Relaxed surfaces of ThCdAsN (R-3m)

Miller indices refer to the conventional cell with roughly a = 4.1 Å, c = 32.9 Å. A slab's termination, or an adsorbate's site, needn't be the most stable one. Unless it was free, the lattice is the bulk crystal's, which may come from another functional.

A (0001) slab (2 As, 2 Cd, 2 N and 2 Th atoms), relaxed in r2SCAN+rVV10:
8
Lattice="4.1308 0 0 -2.0654 3.5774 0 0 0 24.5438" pbc="T T F"
Cd 0 0 7.865
As 0 2.385 8.678
Th 2.065 1.192 10.843
N 0 0 11.378
N 2.065 1.192 13.165
Th 0 0 13.7
As 0 2.385 15.866
Cd 2.065 1.192 16.679

A (10-14) slab (8 As, 8 Cd, 8 N and 8 Th atoms), relaxed in r2SCAN+rVV10:
32
Lattice="4.1308 0 0 0 11.7953 0 0 0 27.28" pbc="T T F"
Cd 0 5.817 7.854
As 2.065 7.409 7.981
N 0 11.66 8.191
As 0 3.222 8.317
Th 2.065 0.792 8.742
Th 0 9.613 8.951
Cd 2.065 4.234 9.534
N 2.065 10.476 9.794
Cd 2.065 7.173 10.668
N 2.065 1.31 11.112
As 0 8.527 11.753
Th 0 2.252 11.959
As 2.065 4.675 12.095
Th 2.065 10.958 12.093
N 0 0.152 12.946
Cd 0 6.03 12.898
N 0 2.742 14.334
Cd 0 8.659 14.382
Th 2.065 3.73 15.187
As 2.065 10.014 15.185
Th 0 0.642 15.321
As 0 6.161 15.527
N 2.065 1.583 16.168
Cd 2.065 7.516 16.612
N 2.065 4.212 17.486
Cd 2.065 10.455 17.746
Th 0 5.076 18.329
Th 2.065 2.101 18.538
As 0 11.466 18.963
N 0 3.029 19.089
As 2.065 7.28 19.299
Cd 0 8.871 19.426

A (10-17) slab (8 As, 8 Cd, 8 N and 8 Th atoms), relaxed in r2SCAN+rVV10:
32
Lattice="4.1308 0 0 -2.0654 13.6402 0 0 0 26.1286" pbc="T T F"
As 2.065 7.475 7.781
N 2.065 4.177 8.184
Cd 0 8.857 8.218
Th 0 5.277 8.489
As 2.065 13.628 9.048
Cd 0 12.075 9.086
Th 2.065 2.438 9.433
N 0 3.439 10.05
N 0 6.314 10.704
As 0 9.869 10.666
Th 2.065 7.416 11.201
Cd 2.065 11.313 11.222
Cd 0 0.542 11.736
Th 0 4.493 12.162
As 2.065 2.012 12.443
N 2.065 5.623 12.734
N 2.065 8.522 13.395
As 2.065 12.133 13.686
Th 0 9.652 13.967
Cd 0 13.603 14.393
Cd 2.065 2.832 14.906
Th 2.065 6.729 14.928
N 0 7.831 15.425
As 0 4.276 15.462
N 0 10.706 16.078
Th 2.065 11.707 16.696
Cd 0 2.07 17.042
As 2.066 0.517 17.08
Th 0 8.868 17.639
Cd 0 5.288 17.91
N 2.065 9.968 17.945
As 2.065 6.67 18.347

A (0001) slab (4 As, 4 Cd, 4 N and 4 Th atoms), relaxed in r2SCAN+rVV10 with the first 10 atoms held:
16
Lattice="4.1308 0 0 -2.0654 3.5774 0 0 0 35.3316" pbc="T T F"
N 0 0 11.391
N 2.065 1.192 13.152
Th 0 0 13.675
As 0 2.385 15.738
Cd 2.065 1.192 16.734
Cd 0 2.385 18.598
As 2.065 1.192 19.593
Th 0 0 21.657
N 0 2.385 22.179
N 0 0 23.94
Cd 0 0 7.864
As 0 2.385 8.678
Th 2.065 1.192 10.842
Th 0 2.385 24.49
As 2.065 1.192 26.654
Cd 0 0 27.467
